Relaxed surfaces of Sc4TaN5 (Immm)

Miller indices refer to the conventional cell with roughly a = 3.2 Å, b = 4.5 Å, c = 15.9 Å. A slab's termination, or an adsorbate's site, needn't be the most stable one. Unless it was free, the lattice is the bulk crystal's, which may come from another functional.

A (010) slab (40 N, 32 Sc and 8 Ta atoms), relaxed in HSE06+D4 with the first 40 atoms held:
80
Lattice="6.2947 0 0 0 15.8214 0 0 0 21.5664" pbc="T T F"
N 1.574 1.475 6.181
N 4.721 1.475 6.181
Sc 0 3.138 6.237
Sc 3.147 3.138 6.237
N 1.574 4.72 6.185
N 4.721 4.72 6.185
Sc 0 6.304 6.224
Sc 3.147 6.304 6.224
Sc 0 9.517 6.224
Sc 3.147 9.517 6.224
N 1.574 11.102 6.185
N 4.721 11.102 6.185
Sc 0 12.683 6.237
Sc 3.147 12.683 6.237
N 1.574 14.346 6.181
N 4.721 14.346 6.181
N 1.574 7.911 6.27
N 4.721 7.911 6.27
Ta 0 0 6.459
Ta 3.147 0 6.459
N 0 3.163 8.395
N 3.147 3.163 8.395
Sc 1.574 4.752 8.406
Sc 4.721 4.752 8.406
N 0 6.358 8.353
N 3.147 6.358 8.353
Ta 1.574 7.911 8.44
Ta 4.721 7.911 8.44
N 0 9.463 8.353
N 3.147 9.463 8.353
Sc 1.574 11.069 8.406
Sc 4.721 11.069 8.406
N 0 12.659 8.395
N 3.147 12.659 8.395
N 0 0 8.457
N 3.147 0 8.457
Sc 1.574 1.609 8.477
Sc 4.721 1.609 8.477
Sc 1.574 14.212 8.477
Sc 4.721 14.212 8.477
Ta 0 0 10.591
Ta 3.147 0 10.591
Sc 0 3.157 10.634
Sc 3.147 3.157 10.634
N 1.574 4.753 10.634
N 4.721 4.753 10.634
Sc 0 6.313 10.563
Sc 3.147 6.313 10.563
N 1.574 7.911 10.573
N 4.721 7.911 10.573
Sc 0 9.508 10.563
Sc 3.147 9.508 10.563
N 1.574 11.069 10.634
N 4.721 11.069 10.634
Sc 0 12.664 10.634
Sc 3.147 12.664 10.634
N 1.574 1.563 10.683
N 4.721 1.563 10.683
N 1.574 14.258 10.683
N 4.721 14.258 10.683
Ta 1.574 7.911 12.563
Ta 4.721 7.911 12.563
N 0 0 12.758
N 3.147 0 12.758
Sc 1.574 1.605 12.791
Sc 4.721 1.605 12.791
N 0 3.19 12.823
N 3.147 3.19 12.823
Sc 1.574 4.783 12.776
Sc 4.721 4.783 12.776
N 0 6.422 12.843
N 3.147 6.422 12.843
N 0 9.399 12.843
N 3.147 9.399 12.843
Sc 1.574 11.039 12.776
Sc 4.721 11.039 12.776
N 0 12.631 12.823
N 3.147 12.631 12.823
Sc 1.574 14.216 12.791
Sc 4.721 14.216 12.791

A (010) slab with O added as an adsorbate (40 N, 1 O, 32 Sc and 8 Ta atoms), relaxed in HSE06+D4 with the first 40 atoms held:
81
Lattice="6.2947 0 0 0 15.8214 0 0 0 21.5664" pbc="T T F"
N 1.574 1.475 6.181
N 4.721 1.475 6.181
Sc 0 3.138 6.237
Sc 3.147 3.138 6.237
N 1.574 4.72 6.185
N 4.721 4.72 6.185
Sc 0 6.304 6.224
Sc 3.147 6.304 6.224
Sc 0 9.517 6.224
Sc 3.147 9.517 6.224
N 1.574 11.102 6.185
N 4.721 11.102 6.185
Sc 0 12.683 6.237
Sc 3.147 12.683 6.237
N 1.574 14.346 6.181
N 4.721 14.346 6.181
N 1.574 7.911 6.27
N 4.721 7.911 6.27
Ta 0 0 6.459
Ta 3.147 0 6.459
N 0 3.163 8.395
N 3.147 3.163 8.395
Sc 1.574 4.752 8.406
Sc 4.721 4.752 8.406
N 0 6.358 8.353
N 3.147 6.358 8.353
Ta 1.574 7.911 8.44
Ta 4.721 7.911 8.44
N 0 9.463 8.353
N 3.147 9.463 8.353
Sc 1.574 11.069 8.406
Sc 4.721 11.069 8.406
N 0 12.659 8.395
N 3.147 12.659 8.395
N 0 0 8.457
N 3.147 0 8.457
Sc 1.574 1.609 8.477
Sc 4.721 1.609 8.477
Sc 1.574 14.212 8.477
Sc 4.721 14.212 8.477
N 1.574 7.911 10.49
Ta 3.149 0 10.593
Ta 6.293 0 10.593
Sc 0.002 3.164 10.63
Sc 3.145 3.164 10.63
N 1.574 4.75 10.642
N 4.721 4.759 10.64
Sc 0.005 6.336 10.58
Sc 3.142 6.336 10.58
N 4.721 7.911 10.61
Sc 0.005 9.486 10.58
Sc 3.142 9.486 10.58
N 1.574 11.071 10.642
N 4.721 11.063 10.639
Sc 0.002 12.657 10.63
Sc 3.145 12.657 10.63
N 1.574 1.561 10.681
N 4.721 1.561 10.68
N 1.574 14.26 10.681
N 4.721 14.26 10.68
Ta 4.721 7.911 12.591
N 0 0 12.757
N 3.147 0 12.757
Sc 1.574 1.6 12.791
Sc 4.721 1.6 12.79
N 3.148 3.193 12.822
N 6.294 3.193 12.822
Sc 1.574 4.762 12.776
Sc 4.721 4.762 12.78
N 3.161 6.429 12.807
N 6.281 6.429 12.807
N 3.161 9.392 12.807
N 6.281 9.392 12.807
Sc 1.574 11.059 12.776
Sc 4.721 11.059 12.78
N 3.148 12.629 12.822
N 6.294 12.629 12.822
Sc 1.574 14.221 12.791
Sc 4.721 14.221 12.79
Ta 1.574 7.91 13.188
O 1.574 7.911 14.914
